Relaxed structures from a DFT study of the etch step (*Si)3SiH + H2O(g) → (*Si)3Si(OH) + H2(g) (H2O replacing H) on Si(111), with one H on each top Si atom

They can include metastable forms and reference structures, such as a clean host or a free molecule. Learned potentials proposed many of the starting structures, and made any amorphous part.

A slab (H20OSi54), relaxed in r2SCAN+rVV10 with the first 27 atoms held:
75
Lattice="11.531 0 0 -5.7655 9.9861 0 0 0 25" pbc="T T F"
H 1.922 1.11 6
H 5.765 1.11 6
H 9.609 1.11 6
H 0 4.438 6
H 3.844 4.438 6
H 7.687 4.438 6
H -1.922 7.767 6
H 1.922 7.767 6
H 5.766 7.767 6
Si 1.922 1.11 7.496
Si 5.765 1.11 7.496
Si 9.609 1.11 7.496
Si 0 4.438 7.496
Si 3.844 4.438 7.496
Si 7.687 4.438 7.496
Si -1.922 7.767 7.496
Si 1.922 7.767 7.496
Si 5.766 7.767 7.496
Si 0 0 8.28
Si 3.844 0 8.28
Si 7.687 0 8.28
Si -1.922 3.329 8.28
Si 1.922 3.329 8.28
Si 5.766 3.329 8.28
Si -3.844 6.657 8.28
Si 0 6.657 8.28
Si 3.844 6.657 8.28
Si 3.843 -0.001 10.624
Si 7.69 -0.001 10.63
Si 11.53 -0.001 10.63
Si -1.921 3.329 10.629
Si 1.921 3.329 10.629
Si 5.767 3.331 10.63
Si 0.001 6.656 10.629
Si 3.845 6.658 10.632
Si 7.686 6.656 10.63
Si 0 2.218 11.417
Si 3.845 2.217 11.407
Si 7.688 2.219 11.416
Si -1.922 5.547 11.417
Si 1.924 5.548 11.421
Si 5.766 5.548 11.426
Si -3.842 8.877 11.411
Si 0 8.877 11.406
Si 3.845 8.875 11.426
Si 0.001 2.217 13.768
Si 3.844 2.213 13.755
Si 7.689 2.219 13.767
Si -1.922 5.548 13.769
Si 1.921 5.547 13.776
Si 5.768 5.554 13.782
Si -3.844 8.876 13.758
Si -0.005 8.878 13.753
Si 3.851 8.874 13.782
Si 1.925 1.106 14.525
Si 5.766 1.108 14.522
Si 9.61 1.11 14.534
Si -0.001 4.436 14.531
Si 3.846 4.428 14.519
Si 7.69 4.436 14.534
Si -1.922 7.769 14.525
Si 1.914 7.773 14.52
Si 5.777 7.772 14.549
H 1.932 1.108 16.021
H 5.762 1.102 16.018
H 9.609 1.118 16.029
H -0.001 4.436 16.027
H 3.836 4.366 16.014
H 7.696 4.431 16.029
H -1.916 7.774 16.02
H 1.856 7.793 16.014
H 5.809 7.789 16.038
H 3.792 5.783 17.587
H 3.072 7.119 17.647
O 3.95 6.728 17.668

A slab (H20OSi54), relaxed in r2SCAN+rVV10 with the first 27 atoms held:
75
Lattice="11.531 0 0 -5.7655 9.9861 0 0 0 25" pbc="T T F"
H 1.922 1.11 6
H 5.765 1.11 6
H 9.609 1.11 6
H 0 4.438 6
H 3.844 4.438 6
H 7.687 4.438 6
H -1.922 7.767 6
H 1.922 7.767 6
H 5.766 7.767 6
Si 1.922 1.11 7.496
Si 5.765 1.11 7.496
Si 9.609 1.11 7.496
Si 0 4.438 7.496
Si 3.844 4.438 7.496
Si 7.687 4.438 7.496
Si -1.922 7.767 7.496
Si 1.922 7.767 7.496
Si 5.766 7.767 7.496
Si 0 0 8.28
Si 3.844 0 8.28
Si 7.687 0 8.28
Si -1.922 3.329 8.28
Si 1.922 3.329 8.28
Si 5.766 3.329 8.28
Si -3.844 6.657 8.28
Si 0 6.657 8.28
Si 3.844 6.657 8.28
Si 7.69 0 10.629
Si 11.53 0 10.63
Si -1.922 3.329 10.629
Si 1.922 3.33 10.63
Si 5.767 3.332 10.63
Si 0.002 6.655 10.63
Si 3.846 6.657 10.633
Si 7.685 6.655 10.63
Si -1.923 9.985 10.622
Si 0.001 2.219 11.416
Si 3.845 2.216 11.405
Si 7.688 2.219 11.416
Si -1.922 5.547 11.416
Si 1.925 5.548 11.424
Si 5.765 5.548 11.431
Si -3.842 8.876 11.408
Si -0.001 8.877 11.403
Si 3.845 8.875 11.424
Si -0.007 8.88 13.749
Si 0.002 2.218 13.768
Si 3.845 2.214 13.75
Si 7.689 2.22 13.767
Si -1.923 5.548 13.768
Si 1.926 5.543 13.781
Si 5.766 5.551 13.789
Si -3.845 8.876 13.754
Si 3.852 8.875 13.78
Si 1.927 1.106 14.521
Si 5.765 1.108 14.521
Si 9.61 1.112 14.531
Si -0.002 4.436 14.531
Si 3.848 4.422 14.533
Si 7.69 4.436 14.537
Si -1.923 7.769 14.521
Si 1.912 7.774 14.514
Si 5.777 7.772 14.547
H 1.935 1.106 16.017
H 5.762 1.099 16.017
H 9.611 1.12 16.027
H 3.842 4.348 16.024
H -0.004 4.434 16.028
H 7.701 4.429 16.032
H -1.918 7.777 16.017
H 1.848 7.811 16.011
H 5.819 7.806 16.036
H 3.335 7.384 17.36
O 3.928 6.651 17.554
H 3.338 5.903 17.687

A slab (H20OSi54), relaxed in r2SCAN+rVV10 with the first 27 atoms held:
75
Lattice="11.531 0 0 -5.7655 9.9861 0 0 0 25" pbc="T T F"
H 1.922 1.11 6
H 5.765 1.11 6
H 9.609 1.11 6
H 0 4.438 6
H 3.844 4.438 6
H 7.687 4.438 6
H -1.922 7.767 6
H 1.922 7.767 6
H 5.766 7.767 6
Si 1.922 1.11 7.496
Si 5.765 1.11 7.496
Si 9.609 1.11 7.496
Si 0 4.438 7.496
Si 3.844 4.438 7.496
Si 7.687 4.438 7.496
Si -1.922 7.767 7.496
Si 1.922 7.767 7.496
Si 5.766 7.767 7.496
Si 0 0 8.28
Si 3.844 0 8.28
Si 7.687 0 8.28
Si -1.922 3.329 8.28
Si 1.922 3.329 8.28
Si 5.766 3.329 8.28
Si -3.844 6.657 8.28
Si 0 6.657 8.28
Si 3.844 6.657 8.28
Si 0.001 -0.001 10.629
Si 3.844 0.001 10.631
Si 7.688 -0.001 10.629
Si -1.921 3.329 10.628
Si 1.923 3.327 10.63
Si 5.764 3.327 10.63
Si -3.842 6.658 10.628
Si -0.001 6.658 10.628
Si 3.844 6.658 10.629
Si 0 2.219 11.415
Si 3.844 2.219 11.427
Si 7.689 2.219 11.413
Si -1.921 5.547 11.416
Si 1.922 5.547 11.412
Si 5.767 5.547 11.412
Si -3.843 8.876 11.417
Si 0.001 8.876 11.416
Si 3.845 8.876 11.416
Si 0.002 2.216 13.764
Si 3.843 2.21 13.785
Si 7.689 2.216 13.762
Si -1.92 5.548 13.767
Si 1.917 5.549 13.763
Si 5.772 5.55 13.762
Si -3.842 8.877 13.767
Si 0.001 8.875 13.767
Si 3.845 8.875 13.767
Si 1.916 1.104 14.542
Si 5.774 1.105 14.536
Si 9.611 1.109 14.528
Si 0.001 4.433 14.528
Si 3.846 4.442 14.511
Si 7.691 4.434 14.525
Si -1.92 7.766 14.532
Si 1.923 7.766 14.529
Si 5.768 7.766 14.529
H 1.899 1.097 16.034
H 5.792 1.1 16.029
H 9.609 1.111 16.023
H 0.005 4.435 16.023
H 7.689 4.435 16.021
H 3.848 4.485 16.012
H -1.919 7.764 16.027
H 1.925 7.76 16.025
H 5.768 7.762 16.024
H 3.682 2.965 17.252
O 3.682 2.19 17.823
H 4.502 2.262 18.318

A slab (H18OSi54), relaxed in r2SCAN+rVV10 with the first 27 atoms held:
73
Lattice="11.531 0 0 -5.7655 9.9861 0 0 0 25" pbc="T T F"
H 1.922 1.11 6
H 5.766 1.11 6
H 9.609 1.11 6
H 0 4.438 6
H 3.844 4.438 6
H 7.687 4.438 6
H -1.922 7.767 6
H 1.922 7.767 6
H 5.766 7.767 6
Si 1.922 1.11 7.496
Si 5.766 1.11 7.496
Si 9.609 1.11 7.496
Si 0 4.438 7.496
Si 3.844 4.438 7.496
Si 7.687 4.438 7.496
Si -1.922 7.767 7.496
Si 1.922 7.767 7.496
Si 5.766 7.767 7.496
Si 0 0 8.28
Si 3.844 0 8.28
Si 7.687 0 8.28
Si -1.922 3.329 8.28
Si 1.922 3.329 8.28
Si 5.766 3.329 8.28
Si -3.844 6.658 8.28
Si 0 6.658 8.28
Si 3.844 6.658 8.28
Si 0.001 0.001 10.629
Si 3.844 0.001 10.631
Si 7.687 0.001 10.629
Si -1.922 3.328 10.63
Si 1.922 3.328 10.629
Si 5.766 3.328 10.629
Si -3.842 6.658 10.629
Si -0.001 6.658 10.629
Si 3.844 6.659 10.627
Si 0.001 2.219 11.418
Si 3.844 2.222 11.417
Si 7.688 2.219 11.418
Si -1.921 5.547 11.417
Si 1.924 5.547 11.41
Si 5.765 5.547 11.409
Si -3.843 8.876 11.418
Si 0.001 8.876 11.418
Si 3.844 8.877 11.414
Si 0.001 2.219 13.77
Si 3.844 2.213 13.772
Si 7.686 2.219 13.769
Si -1.921 5.545 13.768
Si 1.927 5.541 13.76
Si 5.762 5.541 13.76
Si -3.842 8.876 13.771
Si -0.001 8.876 13.77
Si 3.844 8.877 13.765
Si 1.921 1.108 14.536
Si 5.768 1.107 14.536
Si 9.61 1.109 14.53
Si 0.003 4.438 14.529
Si 3.845 4.426 14.547
Si 7.687 4.439 14.529
Si -1.921 7.763 14.531
Si 1.923 7.762 14.52
Si 5.765 7.762 14.52
H 1.918 1.103 16.03
H 5.772 1.101 16.031
H 9.61 1.106 16.025
H 0.001 4.441 16.024
H 7.687 4.442 16.025
H -1.92 7.763 16.027
H 1.93 7.76 16.018
H 5.759 7.757 16.018
O 3.845 4.319 16.206
H 3.848 5.142 16.701

A slab (H18OSi54), relaxed in r2SCAN+rVV10 with the first 27 atoms held:
73
Lattice="11.531 0 0 -5.7655 9.9861 0 0 0 25" pbc="T T F"
H 1.922 1.11 6
H 5.765 1.11 6
H 9.609 1.11 6
H 0 4.438 6
H 3.844 4.438 6
H 7.687 4.438 6
H -1.922 7.767 6
H 1.922 7.767 6
H 5.766 7.767 6
Si 1.922 1.11 7.496
Si 5.765 1.11 7.496
Si 9.609 1.11 7.496
Si 0 4.438 7.496
Si 3.844 4.438 7.496
Si 7.687 4.438 7.496
Si -1.922 7.767 7.496
Si 1.922 7.767 7.496
Si 5.766 7.767 7.496
Si 0 0 8.28
Si 3.844 0 8.28
Si 7.687 0 8.28
Si -1.922 3.329 8.28
Si 1.922 3.329 8.28
Si 5.766 3.329 8.28
Si -3.844 6.657 8.28
Si 0 6.657 8.28
Si 3.844 6.657 8.28
Si 0 0 10.63
Si 3.844 -0.001 10.629
Si -1.921 3.329 10.629
Si 1.921 3.328 10.629
Si 5.767 3.328 10.627
Si -3.842 6.658 10.629
Si 0.001 6.657 10.631
Si 3.843 6.658 10.629
Si 1.922 9.985 10.629
Si 0.001 2.219 11.418
Si 3.844 2.22 11.41
Si 7.689 2.218 11.414
Si -1.921 5.547 11.419
Si 1.925 5.546 11.418
Si 5.765 5.547 11.409
Si -3.844 8.877 11.417
Si 0.001 8.876 11.418
Si 3.844 8.876 11.418
Si 0 2.22 13.77
Si 3.841 2.226 13.761
Si 7.688 2.219 13.764
Si -1.921 5.548 13.771
Si 5.758 5.547 13.76
Si 1.918 5.55 13.771
Si -3.846 8.878 13.769
Si 0 8.876 13.77
Si 3.843 8.876 13.771
Si 1.924 1.111 14.529
Si 5.763 1.112 14.521
Si 9.61 1.109 14.53
Si -0.001 4.437 14.536
Si 3.835 4.444 14.547
Si 7.684 4.439 14.521
Si -1.923 7.768 14.531
Si 1.921 7.768 14.536
Si 5.766 7.764 14.529
H 1.926 1.108 16.024
H 5.765 1.119 16.019
H 9.606 1.113 16.026
H -0.007 4.437 16.031
H 7.676 4.434 16.019
H -1.923 7.768 16.027
H 1.917 7.774 16.03
H 5.771 7.762 16.024
O 3.744 4.497 16.207
H 4.462 4.093 16.701
